Relaxed structures from a DFT study of these cases:
- a single Cu adatom on hydroxylated α-Al2O3(0001), with 15.3 bridging OH per nm²
- a 2-atom Cu cluster on hydroxylated α-Al2O3(0001), with 15.3 bridging OH per nm²
- a 3-atom Cu cluster on hydroxylated α-Al2O3(0001), with 15.3 bridging OH per nm²
- a 4-atom Cu cluster on hydroxylated α-Al2O3(0001), with 15.3 bridging OH per nm²
- a 5-atom Cu cluster on hydroxylated α-Al2O3(0001), with 15.3 bridging OH per nm²
- a 6-atom Cu cluster on hydroxylated α-Al2O3(0001), with 15.3 bridging OH per nm²

They can include metastable forms and reference structures, such as a clean host or a free molecule. Learned potentials proposed many of the starting structures, and made any amorphous part.

A clean slab (Al49H21O84), relaxed in r2SCAN+rVV10 with the first 35 atoms held:
154
Lattice="12.5758 0 0 -6.2879 10.891 0 0 0 26" pbc="T T F"
Al 0.001 0 2
Al 8.085 1.556 2
Al 3.594 3.112 2
Al -0.897 4.668 2
Al 7.187 6.224 2
Al 2.696 7.78 2
Al -1.796 9.335 2
O 11.002 0.59 2.137
O 1.299 1.069 2.137
O 3.871 1.453 2.137
O 6.511 2.146 2.137
O 9.383 2.625 2.137
O -0.621 3.009 2.137
O 2.019 3.702 2.137
O 4.892 4.181 2.137
O 7.464 4.565 2.137
O -2.472 5.258 2.137
O 0.401 5.737 2.137
O 2.972 6.121 2.137
O 5.612 6.814 2.137
O -4.091 7.293 2.137
O -1.519 7.677 2.137
O 1.121 8.369 2.137
O 3.994 8.848 2.137
O 6.565 9.233 2.137
O -3.37 9.925 2.137
O -0.498 10.404 2.137
O 2.074 10.789 2.137
Al 5.391 1.038 3.002
Al 0.899 2.594 3.002
Al 8.984 4.149 3.002
Al 4.492 5.705 3.002
Al 0.001 7.261 3.002
Al -4.491 8.817 3.002
Al 3.594 10.373 3.002
Al 2.695 0.519 3.281
Al 10.78 2.075 3.281
Al 6.288 3.631 3.281
Al 1.797 5.187 3.281
Al -2.694 6.743 3.281
Al 5.39 8.299 3.281
Al 0.899 9.854 3.281
O 4.275 0.065 4.28
O 6.789 0.559 4.278
O 9.598 0.933 4.279
O -0.216 1.621 4.28
O 2.297 2.115 4.278
O 5.106 2.489 4.279
O 7.868 3.177 4.28
O 10.382 3.671 4.278
O 0.615 4.045 4.279
O 3.377 4.733 4.28
O 5.89 5.227 4.278
O 8.699 5.601 4.279
O -1.115 6.289 4.28
O 1.399 6.782 4.278
O 4.208 7.156 4.279
O 6.97 7.845 4.28
O -3.092 8.338 4.278
O -0.283 8.712 4.279
O 2.479 9.4 4.28
O 4.992 9.894 4.278
O -4.775 10.268 4.279
Al 8.086 1.554 5.151
Al 3.594 3.11 5.151
Al -0.897 4.666 5.151
Al 7.187 6.222 5.151
Al 2.696 7.778 5.151
Al -1.795 9.334 5.151
Al -6.287 10.89 5.151
Al 5.387 1.038 5.611
Al 0.896 2.594 5.611
Al 8.98 4.15 5.611
Al 4.489 5.706 5.611
Al -0.003 7.262 5.611
Al -4.494 8.818 5.611
Al 3.59 10.373 5.611
O 8.36 0.121 6.463
O 11.185 0.478 6.468
O 1.112 0.965 6.466
O 3.868 1.677 6.463
O 6.694 2.034 6.468
O 9.196 2.52 6.466
O -0.623 3.233 6.463
O 2.203 3.589 6.468
O 4.705 4.076 6.466
O 7.462 4.788 6.463
O -2.289 5.145 6.468
O 0.213 5.632 6.466
O 2.97 6.344 6.463
O 5.796 6.701 6.468
O 8.298 7.188 6.466
O -1.521 7.9 6.463
O 1.304 8.257 6.468
O 3.807 8.744 6.466
O 6.563 9.456 6.463
O -3.187 9.813 6.468
O -0.685 10.3 6.466
Al 2.696 0.518 7.386
Al 10.78 2.073 7.386
Al 6.289 3.629 7.386
Al 1.798 5.185 7.386
Al -2.694 6.741 7.386
Al 5.391 8.297 7.386
Al 0.899 9.853 7.386
Al 12.553 0.02 7.722
Al 8.062 1.576 7.722
Al 3.571 3.132 7.722
Al -0.921 4.688 7.722
Al 7.164 6.244 7.722
Al 2.672 7.8 7.722
Al -1.819 9.355 7.722
O 6.938 0.443 8.61
H 4.821 0.601 8.649
O 9.603 1.099 8.568
O -0.423 1.542 8.628
O 2.447 1.999 8.61
H 0.33 2.157 8.649
O 5.112 2.655 8.568
O 7.661 3.097 8.628
O -2.045 3.555 8.61
H 8.414 3.712 8.649
O 0.621 4.211 8.568
O 3.17 4.653 8.628
O 6.04 5.111 8.61
H 3.923 5.268 8.649
O 8.705 5.767 8.568
O -1.322 6.209 8.628
O 1.548 6.666 8.61
H -0.569 6.824 8.649
O 4.214 7.323 8.568
O 6.763 7.765 8.628
O -2.943 8.222 8.61
H 7.516 8.38 8.649
O -0.278 8.879 8.568
O 2.271 9.321 8.628
O 5.141 9.778 8.61
H 3.025 9.936 8.649
O -4.769 10.434 8.568
O -2.22 10.877 8.628
H 7.336 0.157 9.435
H 2.845 1.713 9.435
H -1.647 3.269 9.435
H 6.438 4.824 9.435
H 1.946 6.38 9.435
H -2.545 7.936 9.435
H 5.54 9.492 9.435
H 9.77 1.36 9.473
H 5.279 2.916 9.473
H 0.787 4.472 9.473
H 8.872 6.028 9.473
H 4.38 7.584 9.473
H -0.111 9.14 9.473
H -4.602 10.695 9.473

A slab (Al49CuH21O84, net moment 1 μB), relaxed in r2SCAN+rVV10 with the first 35 atoms held:
155
Lattice="12.5758 0 0 -6.2879 10.891 0 0 0 26" pbc="T T F"
Al 0.001 0 2
Al 8.085 1.556 2
Al 3.594 3.112 2
Al -0.897 4.668 2
Al 7.187 6.224 2
Al 2.696 7.78 2
Al -1.796 9.336 2
O 11.002 0.59 2.137
O 1.299 1.069 2.137
O 3.871 1.453 2.137
O 6.511 2.146 2.137
O 9.383 2.625 2.137
O -0.621 3.009 2.137
O 2.019 3.702 2.137
O 4.892 4.181 2.137
O 7.464 4.565 2.137
O -2.472 5.258 2.137
O 0.401 5.737 2.137
O 2.972 6.121 2.137
O 5.612 6.814 2.137
O -4.091 7.293 2.137
O -1.519 7.677 2.137
O 1.121 8.369 2.137
O 3.994 8.848 2.137
O 6.565 9.233 2.137
O -3.37 9.925 2.137
O -0.498 10.404 2.137
O 2.074 10.788 2.137
Al 5.39 1.038 3.002
Al 0.899 2.594 3.002
Al 8.984 4.149 3.002
Al 4.492 5.705 3.002
Al 0.001 7.261 3.002
Al -4.49 8.817 3.002
Al 3.594 10.373 3.002
Al 2.696 0.519 3.28
Al 10.78 2.074 3.28
Al 6.289 3.63 3.28
Al 1.799 5.187 3.279
Al -2.695 6.743 3.279
Al 5.39 8.299 3.28
Al 0.899 9.855 3.28
O 4.276 0.065 4.28
O 6.788 0.559 4.279
O 9.597 0.933 4.279
O -0.216 1.622 4.28
O 2.297 2.116 4.278
O 5.107 2.488 4.278
O 7.87 3.177 4.281
O 10.381 3.673 4.28
O 0.616 4.045 4.278
O 3.377 4.732 4.28
O 5.89 5.227 4.277
O 8.701 5.6 4.281
O -1.114 6.289 4.28
O 1.398 6.782 4.279
O 4.207 7.155 4.278
O 6.97 7.845 4.278
O -3.092 8.338 4.278
O -0.285 8.71 4.28
O 2.479 9.4 4.28
O 4.991 9.895 4.277
O -4.776 10.268 4.278
Al -0.895 4.667 5.142
Al 0 -0.001 5.152
Al 8.086 1.555 5.154
Al 3.596 3.11 5.153
Al 7.185 6.222 5.15
Al 2.697 7.778 5.152
Al -1.797 9.336 5.153
Al 5.389 1.037 5.613
Al 0.9 2.591 5.61
Al 8.98 4.15 5.614
Al 4.489 5.704 5.612
Al 0 7.263 5.607
Al -4.497 8.822 5.608
Al 3.59 10.373 5.612
O 8.361 0.122 6.465
O 11.185 0.478 6.467
O 1.113 0.963 6.465
O 3.869 1.676 6.463
O 6.696 2.033 6.468
O 9.199 2.522 6.468
O -0.625 3.23 6.457
O 2.204 3.589 6.466
O 4.707 4.075 6.466
O 7.463 4.789 6.464
O -2.283 5.153 6.478
O 0.213 5.631 6.47
O 2.97 6.344 6.463
O 5.795 6.7 6.466
O 8.291 7.188 6.457
O -1.522 7.89 6.469
O 1.306 8.257 6.465
O 3.807 8.742 6.465
O 6.562 9.457 6.462
O -3.184 9.812 6.464
O -0.684 10.294 6.466
Al 2.697 0.516 7.391
Al 10.778 2.068 7.394
Al 6.29 3.628 7.393
Al 1.808 5.184 7.393
Al -2.717 6.752 7.371
Al 5.39 8.296 7.39
Al 0.902 9.852 7.393
Al 12.554 0.019 7.723
Al 8.061 1.575 7.727
Al 3.574 3.13 7.724
Al -0.903 4.661 7.698
Al 7.161 6.242 7.723
Al 2.676 7.799 7.723
Al -1.815 9.356 7.727
O 6.933 0.44 8.605
O 9.604 1.107 8.573
O -0.425 1.542 8.623
O 2.445 1.999 8.607
O 5.114 2.655 8.569
O 7.661 3.096 8.628
O -2.039 3.571 8.609
O 0.628 4.208 8.562
O 3.171 4.653 8.626
O 6.043 5.11 8.612
O 8.716 5.78 8.567
O -1.257 6.226 8.633
O 1.537 6.67 8.597
H -0.504 6.854 8.573
O 4.214 7.321 8.567
O 6.763 7.765 8.622
O -2.95 8.221 8.586
H 7.514 8.383 8.644
O -0.274 8.867 8.56
O 2.272 9.318 8.627
O 5.138 9.778 8.606
O -4.769 10.435 8.568
O -2.22 10.874 8.628
H 4.821 0.597 8.657
H 0.33 2.154 8.652
H 8.414 3.71 8.662
H 3.922 5.27 8.658
H 3.025 9.932 8.657
H 7.299 0.162 9.448
H 2.826 1.722 9.444
H 6.425 4.835 9.449
H 5.518 9.501 9.443
H 9.768 1.354 9.482
H 5.281 2.904 9.477
H -1.676 3.301 9.458
H 0.787 4.418 9.483
H 8.842 6.027 9.49
H 1.87 6.409 9.458
H 4.38 7.564 9.477
H -2.685 7.998 9.487
H -0.11 9.062 9.483
H -4.605 10.686 9.477
Cu -1.551 6.055 10.563

A slab (Al49CuH21O84, net moment 1 μB), relaxed in r2SCAN+rVV10 with the first 35 atoms held:
155
Lattice="12.5758 0 0 -6.2879 10.891 0 0 0 26" pbc="T T F"
Al 0.001 0 2
Al 8.085 1.556 2
Al 3.594 3.112 2
Al -0.897 4.668 2
Al 7.187 6.224 2
Al 2.696 7.78 2
Al -1.796 9.336 2
O 11.002 0.59 2.137
O 1.299 1.069 2.137
O 3.871 1.453 2.137
O 6.511 2.146 2.137
O 9.383 2.625 2.137
O -0.621 3.009 2.137
O 2.019 3.702 2.137
O 4.892 4.181 2.137
O 7.464 4.565 2.137
O -2.472 5.258 2.137
O 0.401 5.737 2.137
O 2.972 6.121 2.137
O 5.612 6.814 2.137
O -4.091 7.293 2.137
O -1.519 7.677 2.137
O 1.121 8.369 2.137
O 3.994 8.848 2.137
O 6.565 9.233 2.137
O -3.37 9.925 2.137
O -0.498 10.404 2.137
O 2.074 10.788 2.137
Al 5.39 1.038 3.002
Al 0.899 2.594 3.002
Al 8.984 4.149 3.002
Al 4.492 5.705 3.002
Al 0.001 7.261 3.002
Al -4.49 8.817 3.002
Al 3.594 10.373 3.002
Al 2.696 0.52 3.282
Al 10.78 2.075 3.281
Al 6.288 3.63 3.281
Al 1.797 5.186 3.282
Al -2.693 6.743 3.28
Al 5.389 8.299 3.28
Al 0.899 9.854 3.281
O 4.275 0.065 4.28
O 6.788 0.56 4.277
O 9.597 0.933 4.278
O -0.215 1.621 4.28
O 2.298 2.115 4.279
O 5.106 2.49 4.279
O 7.869 3.178 4.28
O 10.382 3.671 4.278
O 0.616 4.044 4.279
O 3.378 4.733 4.282
O 5.891 5.229 4.28
O 8.7 5.601 4.278
O -1.114 6.288 4.281
O 1.399 6.782 4.277
O 4.21 7.156 4.281
O 6.97 7.845 4.28
O -3.093 8.338 4.279
O -0.284 8.711 4.278
O 2.478 9.401 4.278
O 4.993 9.894 4.278
O -4.777 10.266 4.28
Al 7.19 6.223 5.141
Al -0.001 0.001 5.153
Al 8.084 1.555 5.152
Al 3.595 3.11 5.154
Al -0.895 4.665 5.153
Al 2.693 7.778 5.15
Al -1.794 9.334 5.152
Al 5.387 1.038 5.613
Al 0.897 2.592 5.614
Al 8.985 4.147 5.611
Al 4.489 5.706 5.615
Al -0.003 7.26 5.613
Al -4.491 8.819 5.608
Al 3.588 10.378 5.609
O 8.358 0.121 6.462
O 11.188 0.477 6.464
O 1.113 0.959 6.467
O 3.87 1.677 6.465
O 6.693 2.034 6.468
O 9.197 2.519 6.466
O -0.622 3.231 6.464
O 2.204 3.589 6.468
O 4.708 4.078 6.469
O 7.459 4.785 6.458
O -2.287 5.145 6.467
O 0.216 5.63 6.467
O 2.971 6.345 6.465
O 5.802 6.71 6.477
O 8.298 7.186 6.47
O -1.522 7.899 6.464
O 1.304 8.256 6.466
O 3.8 8.744 6.457
O 6.562 9.446 6.468
O -3.186 9.812 6.466
O -0.684 10.298 6.465
Al 2.699 0.517 7.393
Al 10.782 2.072 7.391
Al 6.287 3.623 7.394
Al 1.799 5.184 7.393
Al -2.683 6.739 7.393
Al 5.366 8.309 7.369
Al 0.899 9.852 7.39
Al 12.557 0.021 7.728
Al 8.063 1.575 7.724
Al 3.57 3.131 7.728
Al -0.917 4.686 7.726
Al 7.182 6.216 7.697
Al 2.669 7.797 7.724
Al -1.815 9.355 7.724
O 6.934 0.444 8.606
O 9.604 1.099 8.567
O -0.424 1.539 8.629
O 2.441 1.997 8.605
O 5.112 2.663 8.572
O 7.659 3.098 8.624
O -2.046 3.555 8.607
O 0.623 4.21 8.569
O 3.17 4.653 8.628
O 6.045 5.128 8.609
O 8.712 5.764 8.562
O -1.32 6.209 8.626
O 1.551 6.666 8.612
O 4.225 7.336 8.565
O 6.828 7.781 8.633
O -2.955 8.227 8.598
H 7.582 8.409 8.579
O -0.277 8.876 8.566
O 2.271 9.321 8.622
O 5.133 9.777 8.584
H 3.022 9.938 8.644
O -4.765 10.423 8.561
O -2.219 10.874 8.627
H 4.822 0.597 8.656
H 0.329 2.154 8.658
H 8.413 3.711 8.653
H 3.923 5.266 8.661
H -0.569 6.826 8.657
H 7.31 0.168 9.445
H 2.804 1.719 9.45
H -1.671 3.28 9.446
H 9.772 1.341 9.477
H 5.281 2.903 9.483
H 0.793 4.454 9.478
H 6.401 4.863 9.461
H 8.871 5.975 9.484
H 1.929 6.393 9.451
H 4.36 7.569 9.492
H -2.622 7.965 9.46
H -0.107 9.112 9.477
H 5.389 9.551 9.487
H -4.601 10.614 9.484
Cu 6.503 7.621 10.556

A clean slab (Al49H21O84), relaxed in PBEsol with the first 35 atoms held:
154
Lattice="12.5758 0 0 -6.2879 10.891 0 0 0 26" pbc="T T F"
Al 0.001 0 2
Al 8.085 1.556 2
Al 3.594 3.112 2
Al -0.897 4.668 2
Al 7.187 6.224 2
Al 2.696 7.78 2
Al -1.796 9.335 2
O 11.002 0.59 2.137
O 1.299 1.069 2.137
O 3.871 1.453 2.137
O 6.511 2.146 2.137
O 9.383 2.625 2.137
O -0.621 3.009 2.137
O 2.019 3.702 2.137
O 4.892 4.181 2.137
O 7.464 4.565 2.137
O -2.472 5.258 2.137
O 0.401 5.737 2.137
O 2.972 6.121 2.137
O 5.612 6.814 2.137
O -4.091 7.293 2.137
O -1.519 7.677 2.137
O 1.121 8.369 2.137
O 3.994 8.848 2.137
O 6.565 9.233 2.137
O -3.37 9.925 2.137
O -0.498 10.404 2.137
O 2.074 10.789 2.137
Al 5.391 1.038 3.002
Al 0.899 2.594 3.002
Al 8.984 4.149 3.002
Al 4.492 5.705 3.002
Al 0.001 7.261 3.002
Al -4.491 8.817 3.002
Al 3.594 10.373 3.002
Al 2.695 0.519 3.292
Al 10.78 2.075 3.292
Al 6.288 3.631 3.292
Al 1.797 5.187 3.292
Al -2.694 6.742 3.292
Al 5.39 8.298 3.292
Al 0.899 9.854 3.292
O 4.274 0.067 4.29
O 6.787 0.557 4.288
O 9.6 0.933 4.288
O -0.218 1.623 4.29
O 2.296 2.113 4.288
O 5.109 2.489 4.288
O 7.867 3.179 4.29
O 10.38 3.669 4.288
O 0.617 4.044 4.288
O 3.376 4.735 4.29
O 5.889 5.225 4.288
O 8.702 5.6 4.288
O -1.116 6.29 4.29
O 1.397 6.781 4.288
O 4.21 7.156 4.288
O 6.969 7.846 4.29
O -3.094 8.336 4.288
O -0.281 8.712 4.288
O 2.477 9.402 4.29
O 4.991 9.892 4.288
O -4.772 10.268 4.288
Al 8.086 1.554 5.164
Al 3.594 3.11 5.164
Al -0.897 4.666 5.164
Al 7.187 6.222 5.164
Al 2.696 7.778 5.164
Al -1.795 9.333 5.164
Al -6.287 10.889 5.164
Al 5.386 1.038 5.623
Al 0.895 2.594 5.623
Al 8.98 4.149 5.623
Al 4.488 5.705 5.623
Al -0.003 7.261 5.623
Al -4.495 8.817 5.623
Al 3.59 10.373 5.623
O 8.359 0.122 6.481
O 11.185 0.477 6.487
O 1.111 0.964 6.484
O 3.868 1.677 6.481
O 6.694 2.033 6.487
O 9.196 2.519 6.484
O -0.624 3.233 6.481
O 2.203 3.589 6.487
O 4.704 4.075 6.484
O 7.461 4.789 6.481
O -2.289 5.145 6.487
O 0.213 5.631 6.484
O 2.969 6.345 6.481
O 5.796 6.701 6.487
O 8.297 7.187 6.484
O -1.522 7.901 6.481
O 1.304 8.257 6.487
O 3.806 8.743 6.484
O 6.562 9.457 6.481
O -3.187 9.813 6.487
O -0.685 10.299 6.484
Al 2.695 0.517 7.407
Al 10.78 2.073 7.407
Al 6.288 3.629 7.407
Al 1.797 5.185 7.407
Al -2.695 6.741 7.407
Al 5.39 8.297 7.407
Al 0.899 9.852 7.407
Al 12.552 0.021 7.75
Al 8.06 1.577 7.75
Al 3.569 3.132 7.75
Al -0.922 4.688 7.75
Al 7.162 6.244 7.75
Al 2.671 7.8 7.75
Al -1.821 9.356 7.75
O 6.934 0.436 8.648
O 9.606 1.083 8.597
O 2.443 1.992 8.648
O 5.115 2.639 8.597
O -2.048 3.548 8.648
O 0.624 4.195 8.597
O 6.036 5.104 8.648
O 8.708 5.75 8.597
O 1.545 6.66 8.648
O 4.217 7.306 8.597
O -2.947 8.216 8.648
O -0.275 8.862 8.597
O 5.138 9.772 8.648
O -4.766 10.418 8.597
H 4.838 0.619 8.671
O -0.419 1.55 8.662
H 0.347 2.174 8.671
O 7.666 3.106 8.662
H 8.431 3.73 8.671
O 3.175 4.662 8.662
H 3.94 5.286 8.671
O -1.317 6.218 8.662
H -0.551 6.842 8.671
O 6.768 7.774 8.662
H 7.533 8.398 8.671
O 2.276 9.33 8.662
H 3.042 9.954 8.671
O -2.215 10.886 8.662
H 7.391 0.111 9.442
H 2.9 1.667 9.442
H -1.592 3.223 9.442
H 6.493 4.779 9.442
H 2.001 6.335 9.442
H -2.49 7.891 9.442
H 5.595 9.447 9.442
H 9.772 1.386 9.5
H 5.281 2.942 9.5
H 0.789 4.498 9.5
H 8.874 6.054 9.5
H 4.383 7.61 9.5
H -0.109 9.166 9.5
H -4.6 10.721 9.5

A slab (Al49CuH21O84, net moment 1 μB), relaxed in PBEsol with the first 35 atoms held:
155
Lattice="12.5758 0 0 -6.2879 10.891 0 0 0 26" pbc="T T F"
Al 0.001 0 2
Al 8.085 1.556 2
Al 3.594 3.112 2
Al -0.897 4.668 2
Al 7.187 6.224 2
Al 2.696 7.78 2
Al -1.796 9.336 2
O 11.002 0.59 2.137
O 1.299 1.069 2.137
O 3.871 1.453 2.137
O 6.511 2.146 2.137
O 9.383 2.625 2.137
O -0.621 3.009 2.137
O 2.019 3.702 2.137
O 4.892 4.181 2.137
O 7.464 4.565 2.137
O -2.472 5.258 2.137
O 0.401 5.737 2.137
O 2.972 6.121 2.137
O 5.612 6.814 2.137
O -4.091 7.293 2.137
O -1.519 7.677 2.137
O 1.121 8.369 2.137
O 3.994 8.848 2.137
O 6.565 9.233 2.137
O -3.37 9.925 2.137
O -0.498 10.404 2.137
O 2.074 10.788 2.137
Al 5.39 1.038 3.002
Al 0.899 2.594 3.002
Al 8.984 4.149 3.002
Al 4.492 5.705 3.002
Al 0.001 7.261 3.002
Al -4.49 8.817 3.002
Al 3.594 10.373 3.002
Al 2.695 0.52 3.294
Al 10.78 2.075 3.293
Al 6.288 3.63 3.293
Al 1.797 5.186 3.294
Al -2.693 6.743 3.292
Al 5.389 8.299 3.292
Al 0.898 9.854 3.292
O 4.274 0.067 4.29
O 6.786 0.558 4.287
O 9.599 0.933 4.287
O -0.217 1.623 4.29
O 2.296 2.112 4.289
O 5.108 2.49 4.288
O 7.867 3.18 4.29
O 10.381 3.669 4.288
O 0.618 4.044 4.288
O 3.377 4.735 4.291
O 5.889 5.227 4.289
O 8.703 5.601 4.288
O -1.116 6.29 4.29
O 1.397 6.78 4.287
O 4.212 7.156 4.291
O 6.969 7.847 4.29
O -3.095 8.335 4.288
O -0.282 8.711 4.288
O 2.476 9.403 4.288
O 4.991 9.892 4.288
O -4.774 10.266 4.29
Al -0.001 0 5.166
Al 8.084 1.555 5.165
Al 3.594 3.111 5.167
Al -0.895 4.665 5.166
Al 7.189 6.223 5.154
Al 2.693 7.778 5.164
Al -1.794 9.334 5.165
Al 5.386 1.038 5.625
Al 0.896 2.592 5.626
Al 8.984 4.147 5.623
Al 4.488 5.707 5.627
Al -0.003 7.26 5.625
Al -4.492 8.819 5.621
Al 3.587 10.378 5.621
O 8.358 0.123 6.479
O 11.188 0.477 6.483
O 1.112 0.958 6.486
O 3.868 1.678 6.482
O 6.693 2.034 6.487
O 9.197 2.518 6.484
O -0.623 3.232 6.481
O 2.204 3.589 6.487
O 4.707 4.077 6.487
O 7.458 4.786 6.476
O -2.288 5.145 6.487
O 0.215 5.63 6.485
O 2.97 6.346 6.482
O 5.804 6.71 6.497
O 8.297 7.187 6.491
O -1.523 7.901 6.481
O 1.303 8.255 6.486
O 3.798 8.743 6.474
O 6.561 9.447 6.486
O -3.186 9.813 6.485
O -0.684 10.298 6.483
Al 2.698 0.517 7.412
Al 10.781 2.072 7.411
Al 6.286 3.623 7.415
Al 1.798 5.184 7.412
Al -2.683 6.74 7.414
Al 5.364 8.309 7.39
Al 0.9 9.852 7.409
Al 7.18 6.217 7.725
Al -1.817 9.357 7.75
Al 12.553 0.021 7.757
Al 8.06 1.577 7.751
Al 3.567 3.131 7.755
Al -0.92 4.688 7.753
Al 2.667 7.799 7.754
O 6.929 0.439 8.642
O 9.605 1.086 8.596
O 2.435 1.991 8.641
O 5.114 2.646 8.601
O -2.051 3.55 8.644
O 0.625 4.195 8.597
O 6.036 5.125 8.643
O 8.714 5.747 8.593
O 1.546 6.661 8.649
O 4.229 7.318 8.589
O -2.96 8.223 8.634
H 7.598 8.434 8.614
O -0.275 8.86 8.594
O 5.117 9.775 8.612
O -4.763 10.404 8.587
H 4.839 0.615 8.676
O -0.42 1.548 8.661
H 0.347 2.17 8.677
O 7.662 3.107 8.656
H 8.428 3.73 8.674
O 3.173 4.661 8.66
H 3.939 5.284 8.675
O -1.316 6.219 8.658
H -0.553 6.846 8.676
O 6.834 7.79 8.67
O 2.274 9.331 8.653
H 3.042 9.953 8.662
O -2.215 10.884 8.659
H 7.365 0.123 9.451
H 9.773 1.37 9.505
H 2.855 1.676 9.458
H 5.283 2.927 9.511
H -1.615 3.236 9.454
H 0.795 4.481 9.505
H 6.444 4.832 9.476
H 8.863 6.009 9.514
H 1.983 6.349 9.459
H 4.395 7.563 9.523
H -2.565 7.926 9.471
H -0.103 9.139 9.504
H 5.396 9.514 9.515
H -4.6 10.629 9.514
Cu 6.424 7.691 10.576

A clean slab (Al49H21O84), relaxed in rev-vdW-DF2 with the first 35 atoms held:
154
Lattice="12.5758 0 0 -6.2879 10.891 0 0 0 26" pbc="T T F"
Al 0.001 0 2
Al 8.085 1.556 2
Al 3.594 3.112 2
Al -0.897 4.668 2
Al 7.187 6.224 2
Al 2.696 7.78 2
Al -1.796 9.335 2
O 11.002 0.59 2.137
O 1.299 1.069 2.137
O 3.871 1.453 2.137
O 6.511 2.146 2.137
O 9.383 2.625 2.137
O -0.621 3.009 2.137
O 2.019 3.702 2.137
O 4.892 4.181 2.137
O 7.464 4.565 2.137
O -2.472 5.258 2.137
O 0.401 5.737 2.137
O 2.972 6.121 2.137
O 5.612 6.814 2.137
O -4.091 7.293 2.137
O -1.519 7.677 2.137
O 1.121 8.369 2.137
O 3.994 8.848 2.137
O 6.565 9.233 2.137
O -3.37 9.925 2.137
O -0.498 10.404 2.137
O 2.074 10.789 2.137
Al 5.391 1.038 3.002
Al 0.899 2.594 3.002
Al 8.984 4.149 3.002
Al 4.492 5.705 3.002
Al 0.001 7.261 3.002
Al -4.491 8.817 3.002
Al 3.594 10.373 3.002
Al 2.695 0.519 3.3
Al 10.78 2.075 3.3
Al 6.288 3.631 3.3
Al 1.797 5.187 3.3
Al -2.694 6.743 3.3
Al 5.39 8.298 3.3
Al 0.899 9.854 3.3
O 4.273 0.066 4.3
O 6.789 0.557 4.297
O 9.599 0.934 4.298
O -0.218 1.622 4.3
O 2.297 2.113 4.297
O 5.108 2.49 4.298
O 7.866 3.178 4.3
O 10.382 3.669 4.297
O 0.616 4.046 4.298
O 3.375 4.734 4.3
O 5.89 5.224 4.297
O 8.701 5.601 4.298
O -1.117 6.289 4.3
O 1.399 6.78 4.297
O 4.21 7.157 4.298
O 6.968 7.845 4.3
O -3.092 8.336 4.297
O -0.282 8.713 4.298
O 2.477 9.401 4.3
O 4.992 9.892 4.297
O -4.773 10.269 4.298
Al 8.085 1.554 5.178
Al 3.594 3.11 5.178
Al -0.897 4.666 5.178
Al 7.187 6.222 5.178
Al 2.696 7.778 5.178
Al -1.796 9.333 5.178
Al -6.287 10.889 5.178
Al 5.386 1.038 5.64
Al 0.895 2.594 5.64
Al 8.98 4.149 5.64
Al 4.488 5.705 5.64
Al -0.003 7.261 5.64
Al -4.495 8.817 5.64
Al 3.59 10.373 5.64
O 8.358 0.119 6.502
O 11.184 0.479 6.507
O 1.113 0.964 6.505
O 3.867 1.675 6.502
O 6.693 2.035 6.507
O 9.198 2.52 6.505
O -0.625 3.231 6.502
O 2.202 3.591 6.507
O 4.706 4.075 6.505
O 7.46 4.787 6.502
O -2.29 5.146 6.507
O 0.215 5.631 6.505
O 2.969 6.343 6.502
O 5.795 6.702 6.507
O 8.299 7.187 6.505
O -1.523 7.899 6.502
O 1.303 8.258 6.507
O 3.808 8.743 6.505
O 6.562 9.454 6.502
O -3.188 9.814 6.507
O -0.683 10.299 6.505
Al 2.696 0.517 7.434
Al 10.78 2.073 7.434
Al 6.289 3.629 7.434
Al 1.798 5.185 7.434
Al -2.694 6.74 7.434
Al 5.391 8.296 7.434
Al 0.899 9.852 7.434
Al 12.552 0.02 7.775
Al 8.061 1.576 7.775
Al 3.569 3.132 7.775
Al -0.922 4.688 7.775
Al 7.162 6.244 7.775
Al 2.671 7.8 7.775
Al -1.82 9.356 7.775
O 9.605 1.084 8.625
O 5.114 2.64 8.625
O 0.623 4.196 8.625
O 8.707 5.751 8.625
O 4.216 7.307 8.625
O -0.276 8.863 8.625
O -4.767 10.419 8.625
O 6.927 0.443 8.671
H 4.836 0.613 8.712
O -0.419 1.547 8.692
O 2.435 1.999 8.671
H 0.344 2.169 8.712
O 7.666 3.103 8.692
O 10.52 3.555 8.671
H 8.429 3.724 8.712
O 3.174 4.659 8.692
O 6.028 5.111 8.671
H 3.937 5.28 8.712
O -1.317 6.214 8.692
O 1.537 6.667 8.671
H -0.554 6.836 8.712
O 6.768 7.77 8.692
O -2.954 8.223 8.671
H 7.53 8.392 8.712
O 2.276 9.326 8.692
O 5.13 9.778 8.671
H 3.039 9.948 8.712
O -2.215 10.882 8.692
H 7.336 0.149 9.5
H 9.771 1.355 9.538
H 2.845 1.705 9.5
H 5.28 2.911 9.538
H -1.646 3.26 9.5
H 0.789 4.466 9.538
H 6.438 4.816 9.5
H 8.873 6.022 9.538
H 1.947 6.372 9.5
H 4.382 7.578 9.538
H -2.545 7.928 9.5
H -0.11 9.134 9.538
H 5.54 9.484 9.5
H -4.601 10.69 9.538
